Relaxed structures from a DFT study of an O vacancy near the interface of orthorhombic Hf0.5Zr0.5O2(100) on amorphous SiO2

They can include metastable forms and reference structures, such as a clean host or a free molecule. Learned potentials proposed many of the starting structures, and made any amorphous part.

A reaction's end (HHf25O173Si37Zr25, charge +1), relaxed in HSE06:
261
Lattice="11.3069 0 0 0.0483 11.343 0 0 0 25.8547" pbc="T T T"
O 9.69 7.974 0.011
O 2.881 5.996 0.145
O 11.201 10.25 0.053
O 6.745 1.06 0.18
O 4.956 7.647 0.229
O 9.313 1.882 0.282
O 0.349 6.775 0.308
O 7.27 8.844 0.255
O 4.9 4.127 0.406
O 2.453 10.917 0.373
Zr 2.416 1.825 0.95
Zr 9.118 4.115 0.947
Hf 1.098 4.97 0.945
Hf 3.558 9.284 1.041
Zr 11.293 8.584 1.194
Zr 4.647 5.838 1.284
Zr 6.833 10.683 1.28
Hf 10.462 0.597 1.433
Hf 5.915 2.777 1.361
Hf 8.226 7.39 1.394
O 4.242 1.614 1.79
O 10.913 3.71 1.845
O 8.79 10.745 1.755
O 6.588 6.202 1.87
O 1.859 8.458 1.883
O 7.689 3.324 2.432
O 2.019 3.398 2.448
O 5.319 10.091 2.409
O 0.928 1.087 2.457
O 3.203 5.583 2.642
O 8.887 5.607 2.587
O 9.903 7.927 2.555
O 4.155 7.918 2.656
O 11.029 10.225 2.69
O 6.477 1.021 2.753
O 0.707 6.154 2.927
O 5.295 4.043 3.003
O 7.486 8.693 2.957
O 3.015 10.751 3.035
O 9.794 1.629 3.104
Zr 4.591 0.507 3.609
Zr 0.258 2.845 3.608
Zr 7.057 5.115 3.642
Zr 2.421 7.325 3.601
Zr 9.264 9.695 3.71
Hf 7.953 1.815 4.016
Hf 3.432 4.077 4.005
Hf 10.307 6.3 4.004
Hf 5.649 8.594 3.955
Hf 1.256 10.882 3.976
O 3.524 1.992 4.479
O 10.359 4.25 4.527
O 5.84 6.54 4.473
O 1.266 8.798 4.503
O 8.117 11.108 4.538
O 0.52 1.283 5.025
O 9.582 8.095 5.045
O 5.073 10.347 5.035
O 7.309 3.563 5.057
O 2.765 5.814 5.103
O 1.69 3.548 5.233
O 8.482 5.827 5.218
O 3.956 8.082 5.264
O 10.721 10.38 5.273
O 6.21 1.294 5.354
O 4.7 4.268 5.707
O 0.2 6.541 5.704
O 6.981 8.832 5.661
O 2.484 11.095 5.715
O 9.188 2.039 5.752
Zr 2.316 1.798 6.273
Zr 9.117 4.089 6.285
Zr 4.585 6.342 6.264
Zr 0.081 8.633 6.25
Zr 6.871 10.886 6.279
Hf 10.368 0.639 6.597
Hf 1.368 5.138 6.632
Hf 8.135 7.433 6.572
Hf 3.657 9.682 6.603
Hf 5.868 2.886 6.654
O 6.438 6.255 7.107
O 1.921 8.589 7.138
O 4.136 1.773 7.217
O 10.948 4.003 7.18
O 8.68 10.871 7.192
O 0.823 1.146 7.586
O 9.9 7.973 7.626
O 7.634 3.451 7.714
O 3.143 5.668 7.665
O 5.413 10.25 7.67
O 8.793 5.708 7.845
O 11.033 10.229 7.83
O 1.989 3.404 7.939
O 4.269 7.992 7.864
O 6.522 1.175 7.998
O 0.764 6.299 8.323
O 7.527 8.6 8.302
O 9.782 1.793 8.429
O 5.261 3.994 8.409
O 3.076 10.85 8.363
Zr 2.484 7.431 8.849
Zr 0.177 2.914 8.941
Zr 6.961 5.234 8.889
Zr 9.241 9.75 8.886
Zr 4.746 0.646 8.953
Hf 1.219 10.858 9.114
Hf 10.224 6.464 9.178
Hf 5.728 8.721 9.248
Hf 7.941 1.937 9.346
Hf 3.44 4.038 9.314
O 5.727 6.644 9.665
O 1.253 8.81 9.672
O 10.385 4.422 9.874
O 3.571 1.979 10.023
O 8.34 11.299 10.005
O 0.665 1.246 10.09
O 2.764 5.814 10.217
O 9.598 8.178 10.198
O 5.087 10.457 10.297
O 7.322 3.719 10.4
O 8.439 5.988 10.394
O 10.749 10.396 10.388
O 3.88 8.193 10.511
O 6.221 1.445 10.64
O 1.632 3.551 10.627
O 7.026 9.002 10.907
O 4.696 4.32 11.032
O 0.124 6.688 11.008
O 9.181 2.243 11.147
O 2.255 10.862 11.097
Zr 4.489 6.388 11.407
Zr 2.167 1.598 11.494
Zr 9.047 4.306 11.496
Zr 0.257 8.759 11.48
Hf 9.967 0.432 11.666
Zr 6.741 10.972 11.7
Hf 1.242 5.294 11.808
Hf 8.256 7.597 11.79
Hf 3.463 9.516 12.025
Hf 5.919 3.063 12.092
O 6.404 6.425 12.121
O 10.87 4.047 12.527
O 0.266 1.521 12.581
O 8.449 11.15 12.621
O 3.026 5.833 12.788
O 9.904 8.251 12.819
O 3.357 0.949 13.045
O 8.783 5.856 12.98
O 10.996 10.385 12.993
O 6.029 1.282 13.124
O 4.615 7.792 13.101
O 5.107 10.409 13.098
O 7.44 3.865 13.216
O 1.881 3.309 13.275
Si 0.27 2.901 13.401
O 4.507 3.409 13.538
Si 6.112 7.309 13.517
O 7.286 8.364 13.468
O 0.828 5.957 13.72
Si 4.747 0.528 13.784
Si 10.292 9.307 13.997
Si 7.802 5.217 14.128
O 2.58 9.926 14.187
H 2.274 10.843 14.234
Si 2.311 6.155 14.267
Si 3.159 3.53 14.375
O 6.481 6.104 14.577
O 11.019 2.674 14.848
O 0.261 8.665 14.768
O 2.905 4.931 15.139
O 2.59 7.503 15.113
O 9.18 9.604 15.122
Si 1.781 8.881 15.216
O 4.711 0.674 15.412
O 2.855 2.393 15.487
O 8.66 5.027 15.477
O 0.382 0.299 15.97
Si 11.058 1.776 16.188
Si 4.092 1.852 16.379
O 5.067 3.15 16.529
O 9.5 7.369 16.46
O 9.517 1.556 16.599
Si 9.175 8.951 16.625
Si 9.386 5.78 16.729
O 1.717 9.531 16.696
O 10.783 5.017 17.032
Si 0.503 10.514 17.165
O 0.542 2.652 17.285
O 7.497 3.048 17.323
O 7.756 9.156 17.416
O 10.413 9.707 17.373
Si 6.042 3.567 17.753
O 3.657 1.41 17.877
Si 8.704 2.151 17.862
Si 11.077 3.821 18.103
O 6.094 5.142 18.142
O 8.622 5.566 18.115
O 0.766 0.009 18.506
O 8.109 0.92 18.696
O 9.74 3.09 18.687
Si 7.056 8.912 18.892
O 5.552 2.735 19.043
Si 7.322 5.804 19.008
O 5.447 9.054 19.183
Si 4.241 1.847 19.349
O 0.659 4.335 19.317
O 7.297 7.377 19.276
O 1.282 6.888 19.679
O 7.778 9.944 19.9
Si 8.445 0.039 20.002
O 0.587 9.363 20.018
Si 0.308 10.933 19.991
O 4.688 0.528 20.136
O 10.061 11.192 20.142
O 3.288 2.658 20.389
O 7.451 5.061 20.426
Si 1.159 5.426 20.365
O 3.087 8.699 20.425
Si 1.549 8.219 20.563
Si 4.689 8.784 20.616
O 2.624 5.084 20.913
O 0.991 0.412 21.148
O 5.072 4.348 21.228
O 7.973 0.865 21.278
Si 3.558 3.898 21.433
O 5.212 7.443 21.357
Si 4.679 0.158 21.718
Si 6.578 4.606 21.704
O 0.182 5.518 21.656
O 5.058 9.934 21.698
O 1.032 7.947 22.076
O 7.221 3.245 22.26
O 3.257 0.414 22.378
Si 7.23 1.652 22.437
O 5.737 1.052 22.544
Si 1.687 0.633 22.574
O 6.505 5.76 22.84
Si 0.445 6.621 22.82
Si 5.48 7.014 22.897
O 3.342 3.658 23.026
O 1.378 2.107 23.165
O 4.103 6.677 23.654
O 10.399 6.755 23.685
O 1.229 10.899 23.683
O 8.076 1.39 23.795
O 1.621 6.229 23.839
O 6.186 8.211 23.753
Si 2.49 2.835 24.135
Si 2.835 6.938 24.655
O 3.299 1.73 24.973
O 2.678 8.464 25.162
Si 7.931 1.897 25.293
Si 10.196 6.435 25.274
Si 5.892 8.673 25.253
Si 1.142 11.085 25.268
O 1.862 3.567 25.496
O 10.686 4.792 25.536
O 5.221 10.095 25.642
O 7.445 3.397 25.656
O 0.591 1.206 25.791
O 8.649 5.889 25.829
